Relaxed structures: Fm-3m KBr(100) on P-3m1 MgBr2(0001)

3 cells of KBr(100) on 5 of MgBr2(0001), with [001] along [1-100]; the film is strained by +1.2% and −2.6% in the plane and +0.4% along its normal. The learned potential PET-MAD placed the film on the substrate, for up to three pairs of terminations. DFT then relaxed up to 6 Å on each side of the interface, with the rest of the substrate held and the rest of the film rigid, and the same atoms of each slab alone.

The interface (48 Br, 18 K and 15 Mg atoms), relaxed in r2SCAN+rVV10:
81
Lattice="0 6.6227 0 -9.5591 -3.3114 0 0 0 50.4" pbc="T T F"
Br -7.645 -2.206 7.585
Br -9.557 1.105 7.585
Br -5.733 1.105 7.585
Br -1.91 1.105 7.585
Br -3.821 4.416 7.585
Mg -7.647 0.002 9.088
Mg -3.823 0.002 9.088
Mg 0 0.002 9.088
Mg -5.735 3.314 9.088
Mg -1.912 3.314 9.088
Br -9.557 -1.103 10.583
Br -5.733 -1.103 10.583
Br -7.645 2.209 10.583
Br -3.821 2.209 10.583
Br -1.909 5.52 10.583
Br -7.647 -2.208 13.843
Br -5.735 1.104 13.843
Br -1.912 1.104 13.843
Br -3.824 4.415 13.843
Br 0 4.415 13.843
Mg -7.647 0 15.34
Mg -3.824 0 15.34
Mg 0 0 15.34
Mg -5.735 3.311 15.34
Mg -1.912 3.311 15.34
Br -5.735 -1.104 16.838
Br -7.647 2.208 16.838
Br -3.824 2.208 16.838
Br 0 2.208 16.838
Br -1.912 5.519 16.838
Br -7.665 -2.209 20.051
Br -5.74 1.103 20.052
Br -1.921 1.126 20.069
Br -3.824 4.428 20.065
Br -0.02 4.427 20.063
Mg -7.662 0 21.541
Mg -5.743 3.312 21.541
Mg -3.835 0.016 21.565
Mg -0.009 0.014 21.567
Mg -1.922 3.327 21.582
Br -5.753 -1.121 23.047
Br -7.65 2.19 23.049
Br -3.836 2.226 23.069
Br -0.01 2.227 23.069
Br -1.923 5.56 23.065
Br -8.35 -2.746 26.42
K -1.977 0.531 26.422
K -8.349 0.558 26.415
Br -5.163 0.572 26.42
Br -1.977 3.823 26.42
K -5.163 3.873 26.418
K -8.351 -2.752 29.678
Br -1.978 0.545 29.677
Br -8.351 0.56 29.674
K -5.165 0.562 29.678
Br -5.164 3.873 29.675
K -1.978 3.857 29.678
Br -8.351 -2.754 32.951
K -8.351 0.557 32.951
Br -5.165 0.557 32.951
K -1.979 0.557 32.951
K -5.165 3.869 32.951
Br -1.979 3.869 32.951
K -8.351 -2.754 36.237
Br -8.351 0.557 36.237
K -5.165 0.557 36.237
Br -1.979 0.557 36.237
Br -5.165 3.869 36.237
K -1.979 3.869 36.237
Br -8.343 -2.751 39.512
K -8.343 0.562 39.523
Br -5.157 0.56 39.512
K -1.97 0.562 39.523
K -5.157 3.874 39.523
Br -1.971 3.872 39.512
K -8.349 -2.753 42.778
Br -8.349 0.56 42.807
K -5.163 0.559 42.778
Br -1.976 0.56 42.807
Br -5.162 3.871 42.807
K -1.976 3.87 42.778

The strained slab of Fm-3m KBr(100) alone (18 Br and 18 K atoms), relaxed in r2SCAN+rVV10:
36
Lattice="0 6.6227 0 -9.5591 -3.3114 0 0 0 30.24" pbc="T T F"
Br -8.346 -2.752 6.909
K -1.973 0.547 6.937
K -8.348 0.555 6.921
Br -5.162 0.559 6.909
K -5.161 3.866 6.938
Br -1.974 3.86 6.908
K -8.353 -2.744 10.192
Br -8.354 0.567 10.194
K -5.171 0.563 10.189
Br -1.981 0.562 10.197
Br -5.166 3.876 10.201
K -1.98 3.871 10.193
Br -8.354 -2.747 13.477
K -8.354 0.564 13.477
Br -5.168 0.564 13.477
K -1.981 0.564 13.477
K -5.168 3.875 13.477
Br -1.981 3.875 13.477
K -8.354 -2.747 16.763
Br -8.354 0.564 16.763
K -5.168 0.564 16.763
Br -1.981 0.564 16.763
Br -5.168 3.875 16.763
K -1.981 3.875 16.763
Br -8.346 -2.744 20.037
K -8.346 0.569 20.049
Br -5.16 0.567 20.037
K -1.973 0.569 20.049
K -5.159 3.88 20.049
Br -1.973 3.878 20.037
K -8.352 -2.746 23.303
Br -8.351 0.566 23.332
K -5.165 0.565 23.303
Br -1.978 0.566 23.332
Br -5.165 3.878 23.332
K -1.979 3.877 23.303
